Relaxed structures: P63/mmc MoTe2(0001) on C2/m As2Te3(001)

11 cells of MoTe2(0001) on 4 of As2Te3(001), with [5-4-10] along [130]; the film is strained by +1.2% and −2.7% in the plane and +0.9% along its normal. The learned potential PET-MAD placed the film on the substrate, for up to three pairs of terminations. DFT then relaxed up to 6 Å on each side of the interface, with the rest of the substrate held and the rest of the film rigid, and the same atoms of each slab alone.

The interface (48 As, 44 Mo and 160 Te atoms), relaxed in r2SCAN+rVV10:
252
Lattice="-6.0325 7.3267 0 -10.0541 -7.3267 0 0 0 71.68" pbc="T T F"
As -12.05 -0.349 7.557
As -8.029 -0.349 7.557
As -4.007 -0.349 7.557
As -6.018 6.978 7.557
Te -10.051 -5.224 8.404
Te -12.062 2.103 8.404
Te -8.04 2.103 8.404
Te -4.019 2.103 8.404
Te -14.062 -1.419 8.995
Te -10.04 -1.419 8.995
Te -6.018 -1.419 8.995
Te -1.997 -1.419 8.995
As -14.079 1.299 10.373
As -10.057 1.299 10.373
As -6.036 1.299 10.373
As -2.014 1.299 10.373
Te -12.064 -3.521 11.47
Te -8.043 -3.521 11.47
Te -10.053 3.805 11.47
Te -6.032 3.805 11.47
Te -10.056 -7.03 12.126
Te -12.066 0.297 12.126
Te -8.045 0.297 12.126
Te -4.023 0.297 12.126
As -10.054 -4.503 13.222
As -12.065 2.824 13.222
As -8.043 2.824 13.222
As -4.022 2.824 13.222
Te -14.076 -1.884 14.682
Te -10.054 -1.884 14.682
Te -6.032 -1.884 14.682
Te -8.043 5.442 14.682
Te -8.043 -5.407 15.154
Te -10.054 1.92 15.154
Te -6.032 1.92 15.154
Te -2.011 1.92 15.154
As -12.065 -2.974 16.18
As -8.043 -2.974 16.18
As -10.054 4.353 16.18
As -6.032 4.353 16.18
As -10.054 -6.782 17.434
As -12.065 0.545 17.434
As -8.043 0.545 17.434
As -4.022 0.545 17.434
Te -10.054 -4.349 18.46
Te -6.032 -4.349 18.46
Te -8.043 2.978 18.46
Te -4.022 2.978 18.46
Te -14.076 -0.545 18.932
Te -10.054 -0.545 18.932
Te -6.032 -0.545 18.932
Te -2.011 -0.545 18.932
As -8.043 -5.253 20.391
As -10.054 2.074 20.391
As -6.032 2.073 20.391
As -2.011 2.074 20.391
Te -12.065 -2.721 21.477
Te -8.043 -2.721 21.477
Te -4.022 -2.721 21.477
Te -6.032 4.606 21.477
Te -10.054 -6.225 22.127
Te -12.065 1.102 22.127
Te -8.043 1.101 22.127
Te -4.022 1.101 22.127
As -10.054 -3.693 23.212
As -6.032 -3.693 23.212
As -8.043 3.634 23.212
As -4.022 3.634 23.212
Te -14.076 -1.075 24.672
Te -10.054 -1.075 24.672
Te -6.032 -1.075 24.672
Te -2.011 -1.075 24.672
Te -12.065 -4.597 25.143
Te -8.043 -4.597 25.143
Te -10.054 2.729 25.143
Te -6.033 2.729 25.143
As -12.065 -2.164 26.17
As -8.043 -2.164 26.17
As -4.022 -2.164 26.17
As -6.033 5.162 26.17
As -10.054 -5.972 27.424
As -12.065 1.354 27.424
As -8.043 1.355 27.424
As -4.022 1.354 27.424
Te -10.054 -3.539 28.45
Te -6.032 -3.539 28.45
Te -8.043 3.788 28.45
Te -4.022 3.788 28.45
Te -14.076 0.265 28.922
Te -10.054 0.265 28.922
Te -6.032 0.265 28.922
Te -2.011 0.265 28.922
As -12.065 -4.444 30.381
As -8.043 -4.444 30.381
As -10.054 2.883 30.381
As -6.032 2.883 30.381
Te -12.064 -1.932 31.486
Te -8.029 -1.932 31.489
Te -4.018 -1.94 31.511
Te -6.044 5.386 31.507
Te -10.054 -5.425 32.115
Te -12.074 1.899 32.115
Te -8.043 1.885 32.108
Te -4.013 1.887 32.106
As -10.057 -2.937 33.216
As -6.035 -2.948 33.241
As -8.041 4.354 33.242
As -4.018 4.365 33.214
Te -14.088 -0.239 34.531
Te -10.066 -0.209 34.487
Te -6.007 -0.228 34.532
Te -1.981 -0.259 34.593
Te -12.046 -3.747 35.167
Te -8.047 -3.708 35.221
Te -10.063 3.55 35.209
Te -6.018 3.517 35.158
As -12.049 -1.274 35.979
As -4.033 -1.31 36.026
As -8.064 -1.227 35.997
As -5.994 5.973 36.017
Te -8.888 -4.661 39.113
Te -12.356 -3.985 39.138
Te -6.653 -1.998 39.118
Te -10.158 -1.33 39.116
Te -13.659 -0.654 39.135
Te -1.031 0.03 39.146
Te -4.483 0.7 39.126
Te -7.954 1.351 39.098
Te -11.439 2.002 39.093
Te -5.759 4.012 39.15
Te -9.21 4.668 39.142
Mo -10.782 -5.297 40.944
Mo -5.1 -3.33 40.914
Mo -8.579 -2.653 40.904
Mo -12.068 -1.975 40.922
Mo -2.932 -0.641 40.937
Mo -6.394 0.022 40.911
Mo -9.863 0.687 40.902
Mo -13.341 1.357 40.919
Mo -7.663 3.335 40.938
Mo -5.498 6.021 40.945
Mo -4.197 2.689 40.95
Te -8.865 -4.641 42.729
Te -12.346 -3.968 42.746
Te -6.673 -1.993 42.709
Te -10.146 -1.319 42.708
Te -13.63 -0.644 42.729
Te -1.028 0.023 42.746
Te -4.502 0.677 42.738
Te -7.965 1.328 42.724
Te -11.427 2.001 42.719
Te -9.24 4.666 42.731
Te -5.771 4.011 42.751
Te -10.784 -5.31 46.24
Te -5.118 -3.312 46.24
Te -8.591 -2.646 46.24
Te -12.064 -1.98 46.24
Te -2.924 -0.648 46.24
Te -6.397 0.018 46.24
Te -9.87 0.684 46.24
Te -13.344 1.35 46.24
Te -4.204 2.683 46.24
Te -7.677 3.349 46.24
Te -5.483 6.013 46.24
Mo -8.88 -4.649 48.046
Mo -12.353 -3.983 48.046
Mo -6.686 -1.985 48.046
Mo -10.16 -1.319 48.046
Mo -13.633 -0.653 48.046
Mo -1.019 0.013 48.046
Mo -4.493 0.68 48.046
Mo -7.966 1.346 48.046
Mo -11.439 2.012 48.046
Mo -5.772 4.01 48.046
Mo -9.245 4.676 48.046
Te -10.782 -5.311 49.853
Te -5.115 -3.313 49.853
Te -8.589 -2.647 49.853
Te -12.062 -1.981 49.853
Te -2.922 -0.648 49.853
Te -6.395 0.018 49.853
Te -9.868 0.684 49.853
Te -13.341 1.35 49.853
Te -4.201 2.682 49.853
Te -7.675 3.348 49.853
Te -5.481 6.012 49.853
Te -8.874 -4.652 53.42
Te -12.347 -3.986 53.42
Te -6.68 -1.988 53.42
Te -10.153 -1.322 53.42
Te -13.627 -0.656 53.42
Te -1.013 0.01 53.42
Te -4.487 0.676 53.42
Te -7.96 1.342 53.42
Te -11.433 2.008 53.42
Te -5.766 4.006 53.42
Te -9.239 4.673 53.42
Mo -10.778 -5.313 55.225
Mo -5.111 -3.315 55.225
Mo -8.584 -2.649 55.225
Mo -12.058 -1.983 55.225
Mo -2.917 -0.651 55.225
Mo -6.391 0.015 55.225
Mo -9.864 0.681 55.225
Mo -13.337 1.347 55.225
Mo -4.197 2.679 55.225
Mo -7.67 3.345 55.225
Mo -5.477 6.01 55.225
Te -8.876 -4.652 57.032
Te -12.349 -3.986 57.032
Te -6.682 -1.988 57.032
Te -10.155 -1.322 57.032
Te -13.629 -0.656 57.032
Te -1.015 0.01 57.032
Te -4.488 0.676 57.032
Te -7.962 1.342 57.032
Te -11.435 2.008 57.032
Te -5.768 4.006 57.032
Te -9.241 4.672 57.032
Te -10.814 -5.287 60.527
Te -5.148 -3.289 60.527
Te -8.621 -2.623 60.527
Te -12.094 -1.957 60.527
Te -2.954 -0.625 60.527
Te -6.427 0.041 60.527
Te -9.9 0.707 60.527
Te -13.374 1.373 60.527
Te -4.234 2.705 60.527
Te -7.707 3.371 60.527
Te -5.513 6.036 60.527
Mo -8.908 -4.628 62.331
Mo -12.381 -3.962 62.331
Mo -6.714 -1.964 62.331
Mo -10.188 -1.297 62.331
Mo -13.661 -0.631 62.331
Mo -1.048 0.035 62.331
Mo -4.521 0.701 62.331
Mo -7.994 1.367 62.331
Mo -11.467 2.033 62.331
Mo -5.8 4.031 62.331
Mo -9.274 4.697 62.331
Te -10.812 -5.289 64.131
Te -5.145 -3.291 64.131
Te -8.619 -2.624 64.131
Te -12.092 -1.958 64.131
Te -2.952 -0.626 64.131
Te -6.425 0.04 64.131
Te -9.898 0.706 64.131
Te -13.372 1.372 64.131
Te -4.231 2.704 64.131
Te -7.705 3.37 64.131
Te -5.511 6.034 64.131

The strained slab of P63/mmc MoTe2(0001) alone (44 Mo and 88 Te atoms), relaxed in r2SCAN+rVV10:
132
Lattice="-6.0325 7.3267 0 -10.0541 -7.3267 0 0 0 38.4" pbc="T T F"
Te -8.872 -4.663 6.705
Te -12.345 -3.996 6.705
Te -6.678 -1.998 6.705
Te -10.152 -1.332 6.705
Te -13.625 -0.666 6.705
Te -1.011 0 6.705
Te -4.485 0.666 6.705
Te -7.958 1.332 6.705
Te -11.431 1.998 6.705
Te -5.764 3.996 6.705
Te -9.238 4.662 6.705
Mo -10.776 -5.323 8.505
Mo -5.11 -3.325 8.505
Mo -8.583 -2.659 8.505
Mo -12.056 -1.993 8.505
Mo -2.916 -0.661 8.505
Mo -6.389 0.005 8.505
Mo -9.862 0.671 8.505
Mo -13.336 1.337 8.505
Mo -4.196 2.669 8.505
Mo -7.669 3.335 8.505
Mo -5.475 6 8.505
Te -8.87 -4.664 10.309
Te -12.344 -3.998 10.309
Te -6.677 -2 10.309
Te -10.15 -1.334 10.309
Te -13.623 -0.668 10.309
Te -1.01 -0.002 10.309
Te -4.483 0.664 10.309
Te -7.956 1.331 10.309
Te -11.43 1.997 10.309
Te -5.763 3.995 10.309
Te -9.236 4.661 10.309
Te -10.812 -5.298 13.804
Te -5.145 -3.3 13.804
Te -8.618 -2.634 13.804
Te -12.091 -1.968 13.804
Te -2.951 -0.636 13.804
Te -6.424 0.03 13.804
Te -9.898 0.696 13.804
Te -13.371 1.362 13.804
Te -4.231 2.695 13.804
Te -7.704 3.361 13.804
Te -5.51 6.025 13.804
Mo -8.907 -4.637 15.611
Mo -12.38 -3.971 15.611
Mo -6.713 -1.973 15.611
Mo -10.187 -1.307 15.611
Mo -13.66 -0.641 15.611
Mo -1.047 0.026 15.611
Mo -4.52 0.692 15.611
Mo -7.993 1.358 15.611
Mo -11.466 2.024 15.611
Mo -5.8 4.022 15.611
Mo -9.273 4.688 15.611
Te -10.809 -5.299 17.418
Te -5.142 -3.301 17.418
Te -8.616 -2.635 17.418
Te -12.089 -1.968 17.418
Te -2.949 -0.636 17.418
Te -6.422 0.03 17.418
Te -9.895 0.696 17.418
Te -13.369 1.362 17.418
Te -4.229 2.694 17.418
Te -7.702 3.36 17.418
Te -5.508 6.024 17.418
Te -8.901 -4.64 20.984
Te -12.374 -3.974 20.984
Te -6.707 -1.976 20.984
Te -10.181 -1.31 20.984
Te -13.654 -0.644 20.984
Te -1.04 0.022 20.984
Te -4.514 0.688 20.984
Te -7.987 1.354 20.984
Te -11.46 2.02 20.984
Te -5.793 4.019 20.984
Te -9.267 4.685 20.984
Mo -10.805 -5.301 22.79
Mo -5.138 -3.303 22.79
Mo -8.612 -2.637 22.79
Mo -12.085 -1.971 22.79
Mo -2.945 -0.639 22.79
Mo -6.418 0.027 22.79
Mo -9.891 0.693 22.79
Mo -13.364 1.359 22.79
Mo -4.224 2.692 22.79
Mo -7.698 3.358 22.79
Mo -5.504 6.022 22.79
Te -8.903 -4.64 24.596
Te -12.376 -3.974 24.596
Te -6.709 -1.976 24.596
Te -10.183 -1.31 24.596
Te -13.656 -0.644 24.596
Te -1.042 0.022 24.596
Te -4.516 0.688 24.596
Te -7.989 1.354 24.596
Te -11.462 2.02 24.596
Te -5.795 4.019 24.596
Te -9.269 4.685 24.596
Te -10.842 -5.275 28.091
Te -5.175 -3.277 28.091
Te -8.648 -2.611 28.091
Te -12.121 -1.945 28.091
Te -2.981 -0.613 28.091
Te -6.454 0.053 28.091
Te -9.928 0.719 28.091
Te -13.401 1.385 28.091
Te -4.261 2.717 28.091
Te -7.734 3.384 28.091
Te -5.54 6.048 28.091
Mo -8.935 -4.616 29.896
Mo -12.408 -3.95 29.896
Mo -6.742 -1.951 29.896
Mo -10.215 -1.285 29.896
Mo -13.688 -0.619 29.896
Mo -1.075 0.047 29.896
Mo -4.548 0.713 29.896
Mo -8.021 1.379 29.896
Mo -11.494 2.045 29.896
Mo -5.828 4.043 29.896
Mo -9.301 4.709 29.896
Te -10.84 -5.277 31.695
Te -5.173 -3.278 31.695
Te -8.646 -2.612 31.695
Te -12.119 -1.946 31.695
Te -2.979 -0.614 31.695
Te -6.452 0.052 31.695
Te -9.926 0.718 31.695
Te -13.399 1.384 31.695
Te -4.259 2.716 31.695
Te -7.732 3.382 31.695
Te -5.538 6.046 31.695
